Relaxed structures: R-3m CuGaO2(01-12) on F-43m BN(110)

3 cells of CuGaO2(01-12) on 6 of BN(110), with [01-1-1] along [1-1-1]; the film is strained by +4.6% and −0.4% in the plane and −1.9% along its normal. The learned potential PET-MAD placed the film on the substrate, for up to three pairs of terminations. DFT then relaxed up to 6 Å on each side of the interface, with the rest of the substrate held and the rest of the film rigid, and the same atoms of each slab alone.

The interface (66 B, 27 Cu, 27 Ga, 66 N and 54 O atoms), relaxed in r2SCAN+rVV10:
240
Lattice="5.1061 3.6106 0 -5.1061 7.2211 0 0 0 48" pbc="T T F"
N -1.277 2.765 6.604
N 1.276 2.765 6.604
N 3.829 2.765 6.604
N -3.83 6.375 6.604
N -1.277 6.375 6.604
N 1.276 6.375 6.604
B 0 3.421 6.823
B 2.553 3.421 6.823
B -2.554 7.031 6.823
B -0.001 7.031 6.823
B 2.553 7.031 6.823
B -0.001 10.642 6.823
N 0 0.923 7.844
B 1.276 1.801 7.826
N -2.553 4.534 7.844
N 0 4.534 7.844
N 2.553 4.534 7.844
B -1.277 5.412 7.826
B 1.276 5.412 7.826
B 3.829 5.412 7.826
N -2.553 8.144 7.844
N 0 8.144 7.844
B -1.277 9.022 7.826
B 1.276 9.022 7.826
N -1.277 2.706 9.151
N 1.276 2.706 9.151
B 0 3.607 9.168
B 2.553 3.607 9.168
N -3.83 6.317 9.151
N -1.277 6.317 9.151
N 1.276 6.317 9.151
B -2.553 7.217 9.168
B 0 7.217 9.168
B 2.553 7.217 9.168
N -1.277 9.928 9.151
B 0 10.828 9.168
N 0 0.903 10.42
B -1.277 1.805 10.42
B 1.276 1.805 10.42
N -2.553 4.513 10.42
N 0 4.513 10.42
N 2.553 4.513 10.42
B -3.83 5.416 10.42
B -1.277 5.416 10.42
B 1.276 5.416 10.42
N -2.553 8.124 10.42
N 0 8.124 10.42
B -1.276 9.026 10.42
B 0 0 11.696
N -1.276 2.708 11.696
N 1.276 2.708 11.696
N 3.83 2.708 11.696
B -2.553 3.611 11.696
B 0 3.611 11.696
B 2.553 3.611 11.696
N -3.83 6.318 11.696
N -1.277 6.318 11.696
N 1.277 6.318 11.696
B -2.553 7.221 11.696
B 0 7.221 11.696
N 0 0.903 12.973
B -1.277 1.805 12.973
B 1.276 1.805 12.973
N -2.553 4.513 12.973
N 0 4.513 12.973
N 2.553 4.513 12.973
B -3.83 5.416 12.973
B -1.277 5.416 12.973
B 1.276 5.416 12.973
N -2.553 8.124 12.973
N 0 8.124 12.973
B -1.276 9.026 12.973
B 0 0 14.249
N -1.276 2.708 14.249
N 1.276 2.708 14.249
N 3.83 2.708 14.249
B -2.553 3.611 14.249
B 0 3.611 14.249
B 2.553 3.611 14.249
N -3.83 6.318 14.249
N -1.277 6.318 14.249
N 1.277 6.318 14.249
B -2.553 7.221 14.249
B 0 7.221 14.249
N 0 0.903 15.526
B -1.277 1.805 15.526
B 1.276 1.805 15.526
N -2.553 4.513 15.526
N 0 4.513 15.526
N 2.553 4.513 15.526
B -3.83 5.416 15.526
B -1.277 5.416 15.526
B 1.276 5.416 15.526
N -2.553 8.124 15.526
N 0 8.124 15.526
B -1.276 9.026 15.526
N -1.276 2.704 16.804
N 1.28 2.707 16.791
B -2.551 3.607 16.83
B -0.005 3.6 16.78
B 2.556 3.609 16.787
N -3.828 6.312 16.791
N -1.279 6.31 16.798
N 1.28 6.311 16.812
B -2.552 7.208 16.772
B 0.005 7.203 16.78
N -1.274 9.926 16.791
B 0.001 10.822 16.778
N 0.003 0.916 18.09
B -1.269 1.81 18.14
B 1.28 1.796 18.104
N -2.564 4.513 18.139
N -0.002 4.522 18.088
N 2.555 4.539 18.115
B -3.813 5.394 18.121
B -1.297 5.384 18.123
B 1.269 5.404 18.119
N -2.547 8.15 18.076
N 0.007 8.131 18.099
B -1.269 9.018 18.107
B 0.017 3.432 19.128
B 2.565 3.436 19.145
B -0.025 7.047 19.126
B -2.562 7.066 19.094
B -0.004 10.65 19.111
N 1.295 2.747 19.323
N 3.836 2.749 19.321
N -1.236 2.751 19.347
N -3.819 6.397 19.315
N -1.303 6.391 19.335
N 1.223 6.313 19.377
B 2.557 7.134 19.482
O -2.544 4.013 20.868
Cu 0.523 5.553 21.044
O 3.82 4.774 21.625
Ga -2.809 5.588 21.848
O 0.431 9.588 21.787
Ga -1.097 3.058 21.853
Cu 2.328 3.72 21.939
Cu -1.098 8.597 21.95
Ga 0.462 0.61 22.071
O -2.607 7.493 22.182
O 0.811 2.612 22.268
O -0.782 5.042 22.277
O -1.334 2.97 23.804
O -2.937 5.349 23.794
O 0.415 0.549 23.973
Ga -1.049 4.92 24.206
Ga -2.775 7.298 24.245
Ga 0.587 2.501 24.253
Cu 2.327 5.497 24.297
Cu 0.635 7.955 24.288
Cu 4.022 3.079 24.367
O 2.504 2.022 24.676
O 0.827 4.431 24.677
O -0.872 6.87 24.665
O -1.383 4.693 26.148
O 0.305 2.292 26.177
O -3.081 7.086 26.171
Ga 2.213 1.818 26.621
Ga 0.511 4.225 26.621
Cu 3.914 4.829 26.622
Ga -1.191 6.632 26.621
Cu 2.212 7.236 26.622
Cu 0.51 9.643 26.622
O 2.406 3.753 27.116
O 0.704 6.16 27.116
O -0.998 8.567 27.116
O 1.793 1.533 28.537
O 0.091 3.94 28.537
O -1.611 6.347 28.537
Cu 0.285 0.458 29.032
Cu -1.417 2.865 29.032
Ga 1.989 3.464 29.032
Cu -3.119 5.272 29.032
Ga 0.287 5.871 29.032
Ga -1.415 8.278 29.032
O 3.883 2.992 29.526
O 2.181 5.399 29.526
O 0.479 7.806 29.526
O 1.568 3.18 30.948
O -0.134 5.587 30.948
O -1.836 7.994 30.948
Cu 0.061 2.104 31.443
Ga 3.466 2.704 31.442
Cu -1.641 4.511 31.443
Ga 1.764 5.111 31.442
Cu -3.343 6.918 31.443
Ga 0.062 7.518 31.442
O 3.658 4.638 31.937
O 1.956 7.046 31.937
O 0.254 9.453 31.937
O 3.046 2.419 33.358
O 1.343 4.826 33.358
O -0.359 7.233 33.358
Cu 1.538 1.343 33.854
Cu -0.164 3.75 33.854
Ga 3.241 4.35 33.853
Cu -1.866 6.157 33.854
Ga 1.539 6.757 33.853
Ga -0.163 9.164 33.853
O 0.029 0.267 34.348
O -1.673 2.674 34.348
O -3.375 5.081 34.348
O 2.821 4.065 35.769
O 1.119 6.472 35.769
O -0.583 8.879 35.769
Cu 1.313 2.99 36.265
Ga 4.718 3.589 36.264
Cu -0.389 5.397 36.265
Ga 3.017 5.996 36.264
Cu -2.091 7.804 36.265
Ga 1.314 8.403 36.264
O -0.195 1.914 36.759
O -1.897 4.321 36.759
O -3.599 6.728 36.759
O 4.395 3.358 38.218
O 2.693 5.765 38.218
O 0.991 8.172 38.218
Cu 2.896 2.294 38.606
Cu 1.194 4.701 38.606
Cu -0.508 7.108 38.606
Ga -0.525 1.683 38.684
Ga -2.227 4.09 38.684
Ga -3.929 6.498 38.684
O 1.393 1.232 39.032
O -0.309 3.639 39.032
O -2.011 6.046 39.032
O -0.749 1.523 40.682
O -2.451 3.93 40.682
O -4.153 6.337 40.682
Ga 1.272 1.146 40.95
Ga -0.431 3.553 40.95
Ga -2.133 5.96 40.95
Cu 2.806 4.035 40.987
Cu 1.104 6.442 40.987
Cu -0.598 8.849 40.987
O 1.304 2.974 41.449
O -0.398 5.381 41.449
O -2.1 7.788 41.449

The strained slab of R-3m CuGaO2(01-12) alone (27 Cu, 27 Ga and 54 O atoms), relaxed in r2SCAN+rVV10:
108
Lattice="5.1061 3.6106 0 -5.1061 7.2211 0 0 0 33.6" pbc="T T F"
O 3.91 4.895 6.803
O 2.208 7.302 6.804
O 0.507 9.71 6.804
Ga 0.539 0.707 7.301
Ga -1.163 3.114 7.3
Cu 2.409 3.832 7.262
Ga -2.865 5.52 7.3
Cu 0.706 6.239 7.262
Cu -0.995 8.646 7.263
O 0.855 2.735 7.569
O -0.847 5.142 7.569
O -2.549 7.548 7.569
O 0.417 0.621 9.222
O -1.285 3.028 9.221
O -2.987 5.435 9.222
Ga 0.627 2.576 9.569
Cu 4.021 3.167 9.641
Ga -1.074 4.983 9.57
Cu 2.32 5.574 9.641
Ga -2.776 7.39 9.57
Cu 0.617 7.982 9.64
O 2.518 2.108 10.022
O 0.816 4.515 10.021
O -0.886 6.922 10.021
O 0.313 2.355 11.51
O -1.389 4.762 11.51
O -3.092 7.169 11.51
Ga 2.21 1.889 11.969
Ga 0.508 4.296 11.969
Cu 3.911 4.9 11.97
Ga -1.194 6.703 11.969
Cu 2.209 7.307 11.97
Cu 0.507 9.714 11.97
O 2.402 3.824 12.464
O 0.7 6.231 12.464
O -1.002 8.638 12.464
O 1.79 1.604 13.885
O 0.088 4.011 13.885
O -1.614 6.418 13.885
Cu 0.282 0.529 14.381
Cu -1.42 2.936 14.381
Ga 1.985 3.535 14.38
Cu -3.122 5.343 14.381
Ga 0.283 5.942 14.38
Ga -1.419 8.349 14.38
O 3.88 3.063 14.875
O 2.177 5.47 14.875
O 0.475 7.877 14.875
O 1.565 3.251 16.296
O -0.137 5.658 16.296
O -1.839 8.065 16.296
Cu 0.057 2.175 16.791
Ga 3.463 2.775 16.79
Cu -1.645 4.582 16.791
Ga 1.761 5.182 16.79
Cu -3.347 6.989 16.791
Ga 0.059 7.589 16.79
O 3.655 4.71 17.285
O 1.953 7.117 17.285
O 0.251 9.524 17.285
O 3.042 2.49 18.706
O 1.34 4.897 18.706
O -0.362 7.304 18.706
Cu 1.535 1.415 19.202
Cu -0.167 3.822 19.202
Ga 3.238 4.421 19.201
Cu -1.87 6.229 19.202
Ga 1.536 6.828 19.201
Ga -0.166 9.235 19.201
O 0.026 0.338 19.696
O -1.676 2.745 19.696
O -3.378 5.153 19.696
O 2.817 4.136 21.117
O 1.115 6.543 21.117
O -0.587 8.951 21.117
Cu 1.31 3.061 21.613
Ga 4.715 3.66 21.612
Cu -0.392 5.468 21.613
Ga 3.013 6.067 21.612
Cu -2.094 7.875 21.613
Ga 1.311 8.475 21.612
O -0.199 1.985 22.107
O -1.901 4.392 22.107
O -3.603 6.799 22.107
O 4.392 3.43 23.567
O 2.69 5.837 23.567
O 0.988 8.244 23.567
Ga -0.528 1.755 24.032
Cu 2.893 2.365 23.954
Ga -2.23 4.162 24.032
Cu 1.191 4.772 23.954
Ga -3.932 6.569 24.032
Cu -0.511 7.179 23.954
O 1.39 1.303 24.38
O -0.312 3.71 24.38
O -2.014 6.117 24.38
O -0.752 1.595 26.031
O -2.454 4.002 26.031
O -4.156 6.409 26.031
Ga 1.268 1.218 26.298
Ga -0.434 3.625 26.298
Cu 2.803 4.106 26.335
Ga -2.136 6.032 26.298
Cu 1.101 6.513 26.335
Cu -0.601 8.92 26.335
O 1.3 3.045 26.797
O -0.402 5.452 26.797
O -2.104 7.859 26.797
